Relaxed surfaces of Mo3O8 (P21/m)

Miller indices refer to the conventional cell with roughly a = 4.0 Å, b = 16.1 Å, c = 8.7 Å, beta = 90.2°. A slab's termination, or an adsorbate's site, needn't be the most stable one. Unless it was free, the lattice is the bulk crystal's, which may come from another functional.

A (100) slab (24 Mo and 64 O atoms, net moment 8 μB), relaxed in r2SCAN+U with the first 12 atoms held:
88
Lattice="8.821 0 0 0 16.4778 0 0 0 22.3553" pbc="T T F"
O 7.092 12.358 9.772
O 2.818 1.016 9.936
O 7.973 2.139 9.87
O 4.836 4.119 9.868
O 7.973 6.1 9.87
O 2.818 7.223 9.936
O 6.003 9.255 9.918
O 6.003 15.462 9.918
O 0.848 10.378 9.983
O 3.985 12.358 9.986
O 0.848 14.339 9.983
O 1.729 4.119 10.081
O 3.899 12.367 5.801
O 0.871 14.33 5.785
O 5.917 15.446 5.827
O 5.982 9.25 5.892
O 0.878 10.399 5.855
O 7.104 12.328 6.146
Mo 0.906 14.274 7.435
Mo 6.177 9.282 7.531
Mo 0.945 10.482 7.504
Mo 3.912 12.392 7.468
Mo 6.142 15.534 7.461
O 6.131 2.781 7.59
O 7.336 0.517 7.676
O 6.281 5.436 7.748
O 7.497 7.749 7.704
O 4.342 0.201 7.798
O 1.094 2.168 7.823
O 3.369 2.857 7.79
O 8.517 4.149 7.78
O 3.381 5.408 7.75
O 1.707 8.591 7.795
Mo 7.098 12.389 7.844
O 7.736 14.366 7.843
O 1.62 16.133 7.814
O 1.064 6.099 7.866
O 4.426 8.056 7.865
O 7.754 10.385 7.896
O 2.767 11.017 7.903
O 5.439 11.131 7.896
O 0.351 12.38 7.864
O 5.438 13.591 7.894
O 2.736 13.729 7.867
Mo 1.717 4.118 8.11
Mo 2.784 0.959 8.234
Mo 7.914 2.246 8.195
Mo 4.929 4.101 8.201
Mo 7.953 6.079 8.192
Mo 2.857 7.296 8.243
Mo 6.037 9.198 11.619
Mo 5.963 15.535 11.611
Mo 0.908 10.484 11.659
Mo 3.892 12.34 11.652
Mo 7.105 12.356 11.742
Mo 0.868 14.318 11.661
O 6.049 2.774 11.945
O 1.064 2.147 11.962
O 3.379 2.891 11.956
Mo 1.721 4.149 12.009
O 8.469 4.142 11.99
O 3.384 5.353 11.957
O 6.087 5.488 11.987
O 1.084 6.127 12.009
O 7.201 7.893 12.038
O 7.728 10.406 12.031
O 7.759 14.336 11.988
O 4.395 16.295 11.988
O 7.114 0.349 12.062
O 4.478 8.438 12.055
O 5.453 11.095 12.062
O 0.305 12.387 12.072
O 5.441 13.647 12.103
O 2.54 13.675 12.107
O 1.324 15.989 12.145
O 1.488 8.756 12.178
Mo 2.642 1.043 12.321
Mo 7.872 2.245 12.35
O 2.69 11.02 12.263
Mo 4.908 4.154 12.384
Mo 7.917 6.036 12.419
Mo 2.681 7.294 12.392
O 1.719 4.095 13.707
O 2.84 1.009 13.96
O 7.935 2.165 13.999
O 4.922 4.127 14.05
O 2.904 7.204 14.027
O 7.952 6.093 14.07

A (100) slab with OH added as an adsorbate (1 H, 24 Mo and 65 O atoms, net moment 7 μB), relaxed in r2SCAN+U with the first 38 atoms held:
90
Lattice="8.821 0 0 0 16.4778 0 0 0 22.3553" pbc="T T F"
O 3.899 12.367 5.802
O 0.871 14.33 5.785
O 5.917 15.446 5.827
O 5.982 9.25 5.892
O 0.878 10.399 5.855
O 7.104 12.328 6.147
Mo 0.906 14.274 7.435
Mo 6.177 9.282 7.531
Mo 0.945 10.482 7.504
Mo 3.912 12.392 7.468
Mo 6.142 15.534 7.462
O 6.131 2.781 7.59
O 7.336 0.517 7.676
O 6.281 5.436 7.748
O 7.497 7.749 7.704
O 4.342 0.201 7.799
O 1.094 2.168 7.823
O 3.369 2.857 7.79
O 8.517 4.149 7.78
O 3.381 5.408 7.751
O 1.707 8.591 7.796
Mo 7.098 12.389 7.844
O 7.736 14.366 7.843
O 1.62 16.133 7.815
O 1.064 6.099 7.866
O 4.426 8.056 7.865
O 7.754 10.385 7.896
O 2.767 11.017 7.903
O 5.439 11.131 7.897
O 0.351 12.38 7.864
O 5.438 13.591 7.894
O 2.736 13.729 7.868
Mo 1.717 4.118 8.111
Mo 2.784 0.959 8.234
Mo 7.914 2.246 8.195
Mo 4.929 4.101 8.202
Mo 7.953 6.079 8.193
Mo 2.857 7.296 8.243
O 6.083 9.086 9.787
O 0.951 10.281 9.777
O 3.911 12.383 9.841
O 0.958 14.396 9.77
O 5.971 15.614 9.78
O 7.866 2.141 9.892
O 4.94 4.119 9.877
O 7.902 6.103 9.889
O 7.1 12.357 9.864
O 2.798 0.947 9.951
O 1.686 4.154 10.001
O 2.836 7.29 9.954
Mo 6.077 9.182 11.499
Mo 0.943 10.468 11.464
Mo 3.906 12.354 11.51
Mo 0.899 14.331 11.461
Mo 5.942 15.559 11.487
O 5.5 11.106 11.846
O 0.347 12.383 11.827
Mo 7.146 12.37 11.799
O 7.803 14.326 11.772
O 1.043 2.155 11.889
O 3.352 2.899 11.886
O 3.364 5.35 11.887
O 7.785 10.398 11.896
O 5.452 13.681 11.927
O 4.39 16.299 11.911
O 7.107 0.325 12.026
O 6.018 2.768 12.004
O 8.448 4.143 11.966
Mo 1.698 4.153 11.959
O 6.065 5.491 12.045
O 1.074 6.135 11.967
O 7.213 7.904 12.033
O 4.513 8.476 11.955
O 2.554 13.688 11.957
O 1.305 15.984 12.017
O 1.481 8.774 12.092
O 2.714 11.019 12.099
Mo 2.618 1.047 12.239
Mo 7.855 2.233 12.316
Mo 2.674 7.303 12.299
Mo 4.873 4.155 12.386
Mo 7.908 6.036 12.406
O 1.713 4.097 13.653
O 7.072 12.418 13.728
O 2.815 0.98 13.879
O 2.946 7.241 13.928
O 7.978 2.125 13.959
O 4.803 4.129 14.051
O 7.988 6.101 14.054
H 7.492 11.701 14.218

A (100) slab with O added as an adsorbate (24 Mo and 65 O atoms, net moment 6 μB), relaxed in r2SCAN+U with the first 38 atoms held:
89
Lattice="8.821 0 0 0 16.4778 0 0 0 22.3553" pbc="T T F"
O 3.899 12.367 5.802
O 0.871 14.33 5.785
O 5.917 15.446 5.827
O 5.982 9.25 5.892
O 0.878 10.399 5.855
O 7.104 12.328 6.147
Mo 0.906 14.274 7.435
Mo 6.177 9.282 7.531
Mo 0.945 10.482 7.504
Mo 3.912 12.392 7.468
Mo 6.142 15.534 7.462
O 6.131 2.781 7.59
O 7.336 0.517 7.676
O 6.281 5.436 7.748
O 7.497 7.749 7.704
O 4.342 0.201 7.799
O 1.094 2.168 7.823
O 3.369 2.857 7.79
O 8.517 4.149 7.78
O 3.381 5.408 7.751
O 1.707 8.591 7.796
Mo 7.098 12.389 7.844
O 7.736 14.366 7.843
O 1.62 16.133 7.815
O 1.064 6.099 7.866
O 4.426 8.056 7.865
O 7.754 10.385 7.896
O 2.767 11.017 7.903
O 5.439 11.131 7.897
O 0.351 12.38 7.864
O 5.438 13.591 7.894
O 2.736 13.729 7.868
Mo 1.717 4.118 8.111
Mo 2.784 0.959 8.234
Mo 7.914 2.246 8.195
Mo 4.929 4.101 8.202
Mo 7.953 6.079 8.193
Mo 2.857 7.296 8.243
O 6.073 9.069 9.782
O 0.978 10.268 9.769
O 3.91 12.358 9.824
O 0.968 14.399 9.761
O 5.981 15.623 9.764
O 7.868 2.141 9.892
O 4.941 4.117 9.877
O 7.902 6.103 9.889
O 7.081 12.381 9.881
O 2.8 0.942 9.951
O 1.684 4.145 10
O 2.834 7.285 9.953
Mo 6.058 9.17 11.494
Mo 0.967 10.458 11.454
Mo 3.918 12.336 11.491
Mo 0.913 14.322 11.451
Mo 5.958 15.549 11.47
O 7.793 10.41 11.833
O 0.375 12.37 11.815
O 7.82 14.317 11.764
O 1.048 2.145 11.894
O 3.354 2.892 11.882
O 3.363 5.341 11.885
O 4.501 8.452 11.944
O 5.498 11.078 11.854
Mo 7.174 12.341 11.87
O 2.573 13.675 11.935
O 5.466 13.661 11.876
O 4.407 16.281 11.904
O 7.12 0.314 12.015
O 6.021 2.761 12.003
Mo 1.698 4.143 11.959
O 8.448 4.136 11.969
O 6.063 5.488 12.041
O 1.071 6.125 11.965
O 7.21 7.912 12.042
O 1.319 15.971 12.017
O 1.481 8.762 12.089
O 2.732 10.999 12.09
Mo 2.626 1.038 12.234
Mo 7.857 2.225 12.316
Mo 2.672 7.288 12.302
Mo 4.876 4.149 12.383
Mo 7.906 6.033 12.405
O 7.085 12.437 13.558
O 1.717 4.089 13.653
O 2.836 0.968 13.872
O 2.943 7.229 13.931
O 7.976 2.114 13.959
O 4.805 4.123 14.047
O 7.985 6.095 14.052

A (100) slab with O2H added as an adsorbate (1 H, 24 Mo and 66 O atoms, net moment 9 μB), relaxed in r2SCAN+U with the first 38 atoms held:
91
Lattice="8.821 0 0 0 16.4778 0 0 0 22.3553" pbc="T T F"
O 3.899 12.367 5.802
O 0.871 14.33 5.785
O 5.917 15.446 5.827
O 5.982 9.25 5.892
O 0.878 10.399 5.855
O 7.104 12.328 6.147
Mo 0.906 14.274 7.435
Mo 6.177 9.282 7.531
Mo 0.945 10.482 7.504
Mo 3.912 12.392 7.468
Mo 6.142 15.534 7.462
O 6.131 2.781 7.59
O 7.336 0.517 7.676
O 6.281 5.436 7.748
O 7.497 7.749 7.704
O 4.342 0.201 7.799
O 1.094 2.168 7.823
O 3.369 2.857 7.79
O 8.517 4.149 7.78
O 3.381 5.408 7.751
O 1.707 8.591 7.796
Mo 7.098 12.389 7.844
O 7.736 14.366 7.843
O 1.62 16.133 7.815
O 1.064 6.099 7.866
O 4.426 8.056 7.865
O 7.754 10.385 7.896
O 2.767 11.017 7.903
O 5.439 11.131 7.897
O 0.351 12.38 7.864
O 5.438 13.591 7.894
O 2.736 13.729 7.868
Mo 1.717 4.118 8.111
Mo 2.784 0.959 8.234
Mo 7.914 2.246 8.195
Mo 4.929 4.101 8.202
Mo 7.953 6.079 8.193
Mo 2.857 7.296 8.243
O 6.005 15.722 9.745
O 6.089 8.939 9.753
O 7.197 12.364 9.766
O 0.971 14.296 9.833
O 7.86 2.149 9.893
O 4.927 4.11 9.88
O 7.893 6.11 9.892
O 1.007 10.429 9.854
O 2.797 0.954 9.954
O 1.672 4.15 10.002
O 2.809 7.289 9.959
O 3.792 12.346 9.974
Mo 5.965 15.582 11.443
Mo 5.99 9.124 11.454
Mo 0.879 10.446 11.546
Mo 0.86 14.288 11.521
Mo 3.881 12.369 11.644
O 5.455 10.975 11.656
O 5.442 13.713 11.688
O 7.802 10.356 11.828
Mo 7.053 12.352 11.761
O 7.78 14.354 11.817
O 1.027 2.138 11.902
O 3.322 2.899 11.882
O 3.323 5.359 11.893
O 1.022 6.121 11.944
O 4.424 8.406 11.887
O 4.406 16.304 11.895
O 7.129 0.344 12.032
O 6.003 2.76 12.035
Mo 1.655 4.125 11.953
O 8.419 4.126 11.952
O 6.01 5.484 12.028
O 1.324 8.765 12.023
O 0.291 12.362 11.973
O 1.303 15.969 12.002
O 7.14 7.899 12.103
O 2.53 13.685 12.088
Mo 2.61 1.011 12.223
Mo 2.617 7.233 12.245
O 2.535 11.056 12.154
Mo 7.848 2.213 12.337
Mo 4.844 4.12 12.385
Mo 7.845 6.018 12.394
O 1.687 4.118 13.649
O 6.408 12.315 13.754
O 4.931 12.385 13.774
O 2.824 0.958 13.861
O 2.852 7.307 13.88
O 7.972 2.148 13.983
O 4.768 4.124 14.049
O 7.949 6.049 14.042
H 4.739 11.678 14.405

A (100) slab with O2H added as an adsorbate (1 H, 24 Mo and 66 O atoms, net moment 7 μB), relaxed in r2SCAN+U with the first 38 atoms held:
91
Lattice="8.821 0 0 0 16.4778 0 0 0 22.3553" pbc="T T F"
O 3.899 12.367 5.802
O 0.871 14.33 5.785
O 5.917 15.446 5.827
O 5.982 9.25 5.892
O 0.878 10.399 5.855
O 7.104 12.328 6.147
Mo 0.906 14.274 7.435
Mo 6.177 9.282 7.531
Mo 0.945 10.482 7.504
Mo 3.912 12.392 7.468
Mo 6.142 15.534 7.462
O 6.131 2.781 7.59
O 7.336 0.517 7.676
O 6.281 5.436 7.748
O 7.497 7.749 7.704
O 4.342 0.201 7.799
O 1.094 2.168 7.823
O 3.369 2.857 7.79
O 8.517 4.149 7.78
O 3.381 5.408 7.751
O 1.707 8.591 7.796
Mo 7.098 12.389 7.844
O 7.736 14.366 7.843
O 1.62 16.133 7.815
O 1.064 6.099 7.866
O 4.426 8.056 7.865
O 7.754 10.385 7.896
O 2.767 11.017 7.903
O 5.439 11.131 7.897
O 0.351 12.38 7.864
O 5.438 13.591 7.894
O 2.736 13.729 7.868
Mo 1.717 4.118 8.111
Mo 2.784 0.959 8.234
Mo 7.914 2.246 8.195
Mo 4.929 4.101 8.202
Mo 7.953 6.079 8.193
Mo 2.857 7.296 8.243
O 6.099 8.981 9.74
O 5.997 15.685 9.747
O 0.967 10.379 9.808
O 0.938 14.32 9.824
O 7.86 2.144 9.892
O 4.938 4.12 9.878
O 7.9 6.103 9.888
O 7.175 12.322 9.853
O 3.777 12.418 9.907
O 2.792 0.949 9.951
O 1.683 4.161 10.001
O 2.836 7.288 9.954
Mo 6.075 9.166 11.445
Mo 0.913 10.499 11.501
Mo 0.89 14.312 11.519
Mo 5.937 15.592 11.453
O 5.468 11.068 11.597
Mo 3.873 12.337 11.578
Mo 7.08 12.392 11.749
O 5.442 13.717 11.749
O 1.033 2.166 11.884
O 3.342 2.905 11.887
O 3.355 5.361 11.894
O 4.513 8.476 11.937
O 7.742 10.414 11.852
O 7.755 14.302 11.856
O 4.387 16.321 11.892
O 7.118 0.33 12.026
O 6.009 2.774 12.01
Mo 1.689 4.164 11.96
O 8.44 4.153 11.966
O 1.065 6.144 11.969
O 7.221 7.91 12.033
O 0.299 12.39 11.981
O 1.271 15.992 12.01
O 6.056 5.499 12.052
O 1.456 8.781 12.061
O 2.515 13.69 12.054
Mo 2.601 1.055 12.229
O 2.685 11.014 12.19
Mo 7.848 2.243 12.318
Mo 2.661 7.319 12.286
Mo 4.865 4.164 12.39
Mo 7.901 6.048 12.413
O 6.552 12.153 13.648
O 1.706 4.098 13.654
O 2.8 0.967 13.868
O 2.932 7.283 13.918
O 5.131 12.366 13.88
O 7.975 2.135 13.962
O 4.792 4.135 14.054
O 7.981 6.104 14.062
H 4.957 11.667 14.529

A (100) slab with O2H added as an adsorbate (1 H, 24 Mo and 66 O atoms, net moment 9 μB), relaxed in r2SCAN+U with the first 38 atoms held:
91
Lattice="8.821 0 0 0 16.4778 0 0 0 22.3553" pbc="T T F"
O 3.899 12.367 5.802
O 0.871 14.33 5.785
O 5.917 15.446 5.827
O 5.982 9.25 5.892
O 0.878 10.399 5.855
O 7.104 12.328 6.147
Mo 0.906 14.274 7.435
Mo 6.177 9.282 7.531
Mo 0.945 10.482 7.504
Mo 3.912 12.392 7.468
Mo 6.142 15.534 7.462
O 6.131 2.781 7.59
O 7.336 0.517 7.676
O 6.281 5.436 7.748
O 7.497 7.749 7.704
O 4.342 0.201 7.799
O 1.094 2.168 7.823
O 3.369 2.857 7.79
O 8.517 4.149 7.78
O 3.381 5.408 7.751
O 1.707 8.591 7.796
Mo 7.098 12.389 7.844
O 7.736 14.366 7.843
O 1.62 16.133 7.815
O 1.064 6.099 7.866
O 4.426 8.056 7.865
O 7.754 10.385 7.896
O 2.767 11.017 7.903
O 5.439 11.131 7.897
O 0.351 12.38 7.864
O 5.438 13.591 7.894
O 2.736 13.729 7.868
Mo 1.717 4.118 8.111
Mo 2.784 0.959 8.234
Mo 7.914 2.246 8.195
Mo 4.929 4.101 8.202
Mo 7.953 6.079 8.193
Mo 2.857 7.296 8.243
O 6.062 9.126 9.838
O 0.992 10.181 9.775
O 7.046 12.305 9.761
O 1.113 14.471 9.837
O 5.936 15.641 9.769
O 7.869 2.144 9.896
O 4.938 4.113 9.879
O 7.899 6.113 9.894
O 3.984 12.388 9.872
O 2.798 0.947 9.954
O 1.68 4.155 10.001
O 2.82 7.3 9.961
Mo 6.008 9.202 11.546
Mo 0.942 10.407 11.458
O 0.446 12.344 11.491
Mo 3.975 12.376 11.533
Mo 0.944 14.307 11.519
O 7.832 14.377 11.544
Mo 5.97 15.552 11.471
Mo 7.244 12.409 11.75
O 1.057 2.135 11.902
O 3.351 2.91 11.868
O 3.351 5.36 11.881
O 1.051 6.127 11.947
O 4.443 8.469 11.94
O 7.892 10.395 11.86
O 4.418 16.295 11.931
O 7.132 0.321 12.034
O 6.032 2.764 12.022
Mo 1.684 4.128 11.951
O 8.442 4.129 11.96
O 6.035 5.493 12.012
O 2.632 11.037 11.952
O 5.535 11.086 12.009
O 2.653 13.67 12.029
O 5.506 13.685 11.969
O 7.144 7.931 12.098
O 1.385 8.769 12.091
O 1.383 15.958 12.126
Mo 2.649 1.018 12.256
Mo 7.872 2.21 12.317
Mo 2.65 7.236 12.272
Mo 4.869 4.126 12.372
Mo 7.869 6.028 12.376
O 1.715 4.119 13.647
O 7.797 12.787 13.713
O 0.225 13.569 13.739
O 2.881 1.046 13.893
O 2.9 7.246 13.905
O 7.994 2.116 13.963
O 4.796 4.129 14.036
O 7.966 6.078 14.023
H 8.796 14.255 14.374

A (100) slab with O2H added as an adsorbate (1 H, 24 Mo and 66 O atoms, net moment 7 μB), relaxed in r2SCAN+U with the first 38 atoms held:
91
Lattice="8.821 0 0 0 16.4778 0 0 0 22.3553" pbc="T T F"
O 3.899 12.367 5.802
O 0.871 14.33 5.785
O 5.917 15.446 5.827
O 5.982 9.25 5.892
O 0.878 10.399 5.855
O 7.104 12.328 6.147
Mo 0.906 14.274 7.435
Mo 6.177 9.282 7.531
Mo 0.945 10.482 7.504
Mo 3.912 12.392 7.468
Mo 6.142 15.534 7.462
O 6.131 2.781 7.59
O 7.336 0.517 7.676
O 6.281 5.436 7.748
O 7.497 7.749 7.704
O 4.342 0.201 7.799
O 1.094 2.168 7.823
O 3.369 2.857 7.79
O 8.517 4.149 7.78
O 3.381 5.408 7.751
O 1.707 8.591 7.796
Mo 7.098 12.389 7.844
O 7.736 14.366 7.843
O 1.62 16.133 7.815
O 1.064 6.099 7.866
O 4.426 8.056 7.865
O 7.754 10.385 7.896
O 2.767 11.017 7.903
O 5.439 11.131 7.897
O 0.351 12.38 7.864
O 5.438 13.591 7.894
O 2.736 13.729 7.868
Mo 1.717 4.118 8.111
Mo 2.784 0.959 8.234
Mo 7.914 2.246 8.195
Mo 4.929 4.101 8.202
Mo 7.953 6.079 8.193
Mo 2.857 7.296 8.243
O 6.068 9.141 9.824
O 0.958 10.165 9.756
O 1.097 14.459 9.793
O 5.936 15.623 9.755
O 7.868 2.136 9.893
O 4.941 4.116 9.877
O 7.901 6.107 9.89
O 3.951 12.368 9.857
O 7.03 12.358 9.851
O 2.795 0.941 9.951
O 1.675 4.142 10
O 2.832 7.287 9.953
Mo 0.984 10.441 11.432
Mo 6.043 9.199 11.539
Mo 3.937 12.346 11.527
Mo 0.939 14.318 11.475
O 7.829 14.32 11.543
Mo 5.942 15.541 11.462
O 0.43 12.354 11.589
Mo 7.224 12.363 11.743
O 1.047 2.137 11.895
O 3.354 2.89 11.876
O 3.359 5.333 11.879
O 7.814 10.464 11.886
O 5.499 13.669 11.947
O 4.395 16.28 11.914
O 7.111 0.29 12.032
O 6.023 2.758 11.994
Mo 1.696 4.137 11.959
O 8.442 4.132 11.975
O 6.058 5.492 12.027
O 1.067 6.119 11.97
O 4.491 8.465 11.965
O 5.527 11.106 11.985
O 2.607 13.666 12.003
O 7.203 7.938 12.062
O 1.49 8.751 12.121
O 2.741 10.983 12.063
O 1.338 15.963 12.088
Mo 2.628 1.031 12.252
Mo 7.855 2.216 12.308
Mo 2.669 7.281 12.316
Mo 4.873 4.145 12.373
Mo 7.899 6.034 12.397
O 7.514 12.854 13.636
O 1.716 4.082 13.653
O 2.85 1.006 13.891
O 2.954 7.195 13.944
O 8.804 13.462 13.889
O 7.972 2.094 13.953
O 4.808 4.121 14.038
O 7.97 6.096 14.045
H 8.56 14.076 14.595

A (100) slab with O2H added as an adsorbate (1 H, 24 Mo and 66 O atoms, net moment 7 μB), relaxed in r2SCAN+U with the first 38 atoms held:
91
Lattice="8.821 0 0 0 16.4778 0 0 0 22.3553" pbc="T T F"
O 3.899 12.367 5.802
O 0.871 14.33 5.785
O 5.917 15.446 5.827
O 5.982 9.25 5.892
O 0.878 10.399 5.855
O 7.104 12.328 6.147
Mo 0.906 14.274 7.435
Mo 6.177 9.282 7.531
Mo 0.945 10.482 7.504
Mo 3.912 12.392 7.468
Mo 6.142 15.534 7.462
O 6.131 2.781 7.59
O 7.336 0.517 7.676
O 6.281 5.436 7.748
O 7.497 7.749 7.704
O 4.342 0.201 7.799
O 1.094 2.168 7.823
O 3.369 2.857 7.79
O 8.517 4.149 7.78
O 3.381 5.408 7.751
O 1.707 8.591 7.796
Mo 7.098 12.389 7.844
O 7.736 14.366 7.843
O 1.62 16.133 7.815
O 1.064 6.099 7.866
O 4.426 8.056 7.865
O 7.754 10.385 7.896
O 2.767 11.017 7.903
O 5.439 11.131 7.897
O 0.351 12.38 7.864
O 5.438 13.591 7.894
O 2.736 13.729 7.868
Mo 1.717 4.118 8.111
Mo 2.784 0.959 8.234
Mo 7.914 2.246 8.195
Mo 4.929 4.101 8.202
Mo 7.953 6.079 8.193
Mo 2.857 7.296 8.243
O 6.06 9.104 9.802
O 0.976 10.247 9.766
O 3.938 12.348 9.842
O 0.983 14.412 9.777
O 5.977 15.604 9.775
O 7.867 2.139 9.893
O 4.938 4.118 9.877
O 7.9 6.105 9.89
O 7.085 12.376 9.856
O 2.799 0.941 9.952
O 1.676 4.145 10.001
O 2.831 7.286 9.953
Mo 6.04 9.183 11.516
Mo 0.969 10.462 11.451
Mo 3.927 12.331 11.511
Mo 0.924 14.313 11.467
Mo 5.954 15.542 11.482
O 7.791 10.434 11.831
Mo 7.18 12.348 11.781
O 0.401 12.37 11.771
O 7.824 14.306 11.763
O 1.042 2.144 11.897
O 3.348 2.894 11.879
O 3.355 5.341 11.884
O 5.493 11.077 11.938
O 5.477 13.656 11.92
O 4.402 16.278 11.913
O 7.115 0.309 12.025
O 6.015 2.761 11.998
Mo 1.691 4.144 11.959
O 8.44 4.137 11.97
O 6.055 5.491 12.033
O 1.062 6.125 11.965
O 4.485 8.452 11.952
O 2.593 13.678 11.954
O 1.327 15.965 12.044
O 7.196 7.924 12.058
O 1.473 8.762 12.101
O 2.733 10.993 12.093
Mo 2.621 1.037 12.239
Mo 7.851 2.226 12.314
Mo 2.662 7.291 12.307
Mo 4.868 4.15 12.377
Mo 7.896 6.038 12.4
O 1.711 4.09 13.653
O 7.185 12.496 13.721
O 2.841 0.985 13.877
O 2.935 7.22 13.937
O 7.966 2.114 13.959
O 4.801 4.125 14.042
O 7.974 6.096 14.048
O 8.398 12.942 14.332
H 8.086 13.102 15.235

A (100) slab with O2H added as an adsorbate (1 H, 24 Mo and 66 O atoms, net moment 7 μB), relaxed in r2SCAN+U with the first 38 atoms held:
91
Lattice="8.821 0 0 0 16.4778 0 0 0 22.3553" pbc="T T F"
O 3.899 12.367 5.802
O 0.871 14.33 5.785
O 5.917 15.446 5.827
O 5.982 9.25 5.892
O 0.878 10.399 5.855
O 7.104 12.328 6.147
Mo 0.906 14.274 7.435
Mo 6.177 9.282 7.531
Mo 0.945 10.482 7.504
Mo 3.912 12.392 7.468
Mo 6.142 15.534 7.462
O 6.131 2.781 7.59
O 7.336 0.517 7.676
O 6.281 5.436 7.748
O 7.497 7.749 7.704
O 4.342 0.201 7.799
O 1.094 2.168 7.823
O 3.369 2.857 7.79
O 8.517 4.149 7.78
O 3.381 5.408 7.751
O 1.707 8.591 7.796
Mo 7.098 12.389 7.844
O 7.736 14.366 7.843
O 1.62 16.133 7.815
O 1.064 6.099 7.866
O 4.426 8.056 7.865
O 7.754 10.385 7.896
O 2.767 11.017 7.903
O 5.439 11.131 7.897
O 0.351 12.38 7.864
O 5.438 13.591 7.894
O 2.736 13.729 7.868
Mo 1.717 4.118 8.111
Mo 2.784 0.959 8.234
Mo 7.914 2.246 8.195
Mo 4.929 4.101 8.202
Mo 7.953 6.079 8.193
Mo 2.857 7.296 8.243
O 1.031 14.379 9.744
O 6.067 9.074 9.781
O 0.952 10.264 9.756
O 3.904 12.373 9.826
O 5.929 15.628 9.76
O 7.861 2.14 9.892
O 4.934 4.116 9.877
O 7.897 6.105 9.89
O 7.113 12.38 9.901
O 2.796 0.946 9.951
O 1.671 4.143 10.001
O 2.83 7.286 9.954
Mo 0.945 10.466 11.442
Mo 0.896 14.307 11.43
Mo 6.041 9.172 11.493
Mo 3.891 12.347 11.495
Mo 5.929 15.545 11.467
O 7.801 14.345 11.588
O 0.37 12.368 11.82
Mo 7.131 12.351 11.814
O 1.028 2.138 11.893
O 3.334 2.886 11.89
O 3.343 5.338 11.887
O 4.481 8.46 11.94
O 7.77 10.408 11.863
O 5.478 11.083 11.857
O 5.433 13.664 11.914
O 4.377 16.281 11.911
O 7.087 0.313 12.02
O 6.003 2.76 12.003
Mo 1.68 4.135 11.96
O 8.429 4.13 11.967
O 6.043 5.485 12.037
O 1.051 6.122 11.962
O 7.184 7.909 12.048
O 2.564 13.675 11.965
O 1.301 15.959 12.007
O 1.452 8.765 12.091
O 2.71 10.994 12.079
Mo 2.603 1.022 12.238
Mo 7.837 2.217 12.315
Mo 2.645 7.29 12.294
Mo 4.854 4.143 12.384
Mo 7.885 6.026 12.4
O 7.429 13.213 13.618
O 1.694 4.091 13.654
O 2.801 0.961 13.878
O 2.923 7.236 13.924
O 7.959 2.111 13.959
O 4.789 4.122 14.048
O 7.966 6.093 14.048
O 6.927 11.94 14.049
H 7.725 11.482 14.363

A (100) slab with O2H added as an adsorbate (1 H, 24 Mo and 66 O atoms, net moment 7 μB), relaxed in r2SCAN+U with the first 38 atoms held:
91
Lattice="8.821 0 0 0 16.4778 0 0 0 22.3553" pbc="T T F"
O 3.899 12.367 5.802
O 0.871 14.33 5.785
O 5.917 15.446 5.827
O 5.982 9.25 5.892
O 0.878 10.399 5.855
O 7.104 12.328 6.147
Mo 0.906 14.274 7.435
Mo 6.177 9.282 7.531
Mo 0.945 10.482 7.504
Mo 3.912 12.392 7.468
Mo 6.142 15.534 7.462
O 6.131 2.781 7.59
O 7.336 0.517 7.676
O 6.281 5.436 7.748
O 7.497 7.749 7.704
O 4.342 0.201 7.799
O 1.094 2.168 7.823
O 3.369 2.857 7.79
O 8.517 4.149 7.78
O 3.381 5.408 7.751
O 1.707 8.591 7.796
Mo 7.098 12.389 7.844
O 7.736 14.366 7.843
O 1.62 16.133 7.815
O 1.064 6.099 7.866
O 4.426 8.056 7.865
O 7.754 10.385 7.896
O 2.767 11.017 7.903
O 5.439 11.131 7.897
O 0.351 12.38 7.864
O 5.438 13.591 7.894
O 2.736 13.729 7.868
Mo 1.717 4.118 8.111
Mo 2.784 0.959 8.234
Mo 7.914 2.246 8.195
Mo 4.929 4.101 8.202
Mo 7.953 6.079 8.193
Mo 2.857 7.296 8.243
O 6.06 9.107 9.804
O 0.974 10.243 9.765
O 3.939 12.347 9.842
O 0.987 14.413 9.778
O 5.977 15.607 9.773
O 7.867 2.139 9.893
O 4.938 4.118 9.877
O 7.9 6.107 9.89
O 7.08 12.378 9.854
O 2.798 0.942 9.952
O 1.676 4.145 10.001
O 2.83 7.286 9.953
Mo 0.969 10.461 11.449
Mo 6.038 9.185 11.518
Mo 3.926 12.331 11.511
Mo 0.924 14.312 11.469
Mo 5.954 15.543 11.48
O 7.79 10.437 11.831
O 0.403 12.37 11.762
Mo 7.182 12.35 11.778
O 7.823 14.308 11.752
O 1.042 2.143 11.896
O 3.348 2.895 11.879
O 3.355 5.341 11.884
O 5.492 11.079 11.946
O 5.478 13.657 11.916
O 4.402 16.277 11.912
O 7.114 0.309 12.025
O 6.015 2.762 11.997
Mo 1.691 4.144 11.959
O 8.44 4.138 11.969
O 6.055 5.492 12.033
O 1.062 6.126 11.964
O 4.483 8.453 11.951
O 2.593 13.677 11.956
O 1.328 15.965 12.046
O 7.194 7.927 12.061
O 1.473 8.762 12.104
O 2.733 10.991 12.089
Mo 2.622 1.036 12.239
Mo 7.851 2.226 12.313
Mo 2.662 7.291 12.307
Mo 4.868 4.15 12.377
Mo 7.895 6.038 12.4
O 1.71 4.09 13.653
O 7.207 12.523 13.716
O 2.842 0.984 13.877
O 2.934 7.22 13.937
O 7.966 2.116 13.958
O 4.802 4.124 14.042
O 7.974 6.095 14.048
O 8.409 13.039 14.294
H 8.092 13.255 15.182
